Relaxed surfaces of Fe3O8 (R-3m)

Miller indices refer to the conventional cell with roughly a = 6.7 Å, c = 9.5 Å. A slab's termination, or an adsorbate's site, needn't be the most stable one. Unless it was free, the lattice is the bulk crystal's, which may come from another functional.

A (01-15) slab with Cl added as an adsorbate (ClFe30O80, net moment 52.4 μB), relaxed in r2SCAN with the first 59 atoms held:
111
Lattice="6.5799 0 0 -0.0562 20.0123 0 0 0 22.9762" pbc="T T F"
O 5.896 18.932 5.82
O 0.027 8.642 5.923
O 2.876 19.077 6.002
Fe 1.013 18.785 6.29
Fe 4.459 18.02 6.391
O 3.228 8.863 6.54
O 5.201 16.336 6.528
O 4.619 6.55 6.634
O 1.908 6.588 6.567
Fe 1.585 8.297 6.617
Fe 4.994 8.316 6.699
O 5.991 4.127 6.828
O 3.919 13.991 6.824
O 2.65 14.103 6.849
O 0.676 4.129 6.869
O 1.077 17.119 6.925
O 1.854 1.628 7.281
O 4.623 1.709 7.382
Fe 3.189 0.277 7.469
O 5.318 11.682 7.457
O 1.072 0.439 7.638
Fe 3.289 5.931 7.571
O 1.248 11.689 7.614
Fe 6.527 15.987 7.619
O 3.242 4.055 7.815
O 4.727 10.597 7.792
O -0.038 14.125 7.831
O 1.855 10.596 7.993
O 5 0.512 8.099
O 3.963 18.129 8.403
Fe 1.617 3.307 8.462
Fe 4.9 3.311 8.487
O 0.696 8.413 8.512
O 5.87 8.471 8.54
Fe 1.605 13.323 8.495
Fe 4.901 13.368 8.476
O 2.769 18.847 8.749
O 0.016 2.491 9.023
O 3.278 12.497 9.023
O 1.987 6.162 9.166
O 4.586 6.157 9.171
O 1.267 16.163 9.171
O 5.249 16.168 9.166
Fe 0.008 0.59 9.354
Fe 3.27 10.596 9.354
O 1.291 5.024 9.543
O 5.273 5.029 9.538
O 1.955 15.035 9.538
O 4.553 15.03 9.543
O 3.263 8.694 9.686
O 6.525 18.7 9.686
O 2.6 2.876 10.243
O 3.986 2.881 10.234
Fe 1.634 7.882 10.238
Fe 4.924 7.882 10.238
O 0.668 12.887 10.234
O 5.862 12.882 10.243
Fe 1.606 17.888 10.238
Fe 4.896 17.888 10.238
O 1.494 0.731 10.691
O 0.004 7.095 10.922
O 4.565 10.754 10.916
O 3.26 17.119 10.873
O 2.07 10.755 11.038
O 4.326 19.7 10.999
O 5.411 0.65 11.1
Fe 0.067 5.134 11.133
O 1.137 9.741 11.086
O 5.339 9.66 11.168
Fe 3.238 15.207 11.16
O 1.716 19.576 11.424
O 6.535 3.149 11.497
O 3.196 13.263 11.479
O 0.573 16.934 11.619
Fe 1.666 2.337 11.922
O 2.556 7.334 11.938
O 3.981 7.321 11.934
O 5.859 17.439 11.891
Fe 4.909 2.309 11.951
Fe 4.903 12.476 11.991
Fe 1.566 12.571 12.022
O 4.74 15.191 12.429
O 3.308 1.572 12.575
O 1.402 5.037 12.554
O 5.079 5.045 12.647
O -0.007 11.744 12.626
Fe -0.005 9.844 12.741
Fe 3.276 19.612 12.717
O 1.985 3.911 12.903
O 1.17 14.421 12.889
O 4.536 3.952 12.993
O 2.286 15.333 12.953
O 5.151 14.023 13.142
Fe 6.393 15.791 13.068
O 2.191 18.514 13.484
O 0.529 1.447 13.559
O 5.885 1.689 13.67
Fe 4.846 7.56 13.746
O 1.37 9.234 13.731
O 5.256 9.328 13.733
O 3.726 11.681 13.688
O 2.485 11.876 13.704
O 4.629 19.237 13.722
Fe 1.668 7.51 13.797
O 0.015 6.956 13.907
Fe 2.174 16.93 14.312
O 3.228 7.242 14.519
O 0.277 16.772 14.562
Fe 5.255 17.939 14.947
O 3.801 16.881 15.005
Cl 5.855 19.013 16.718
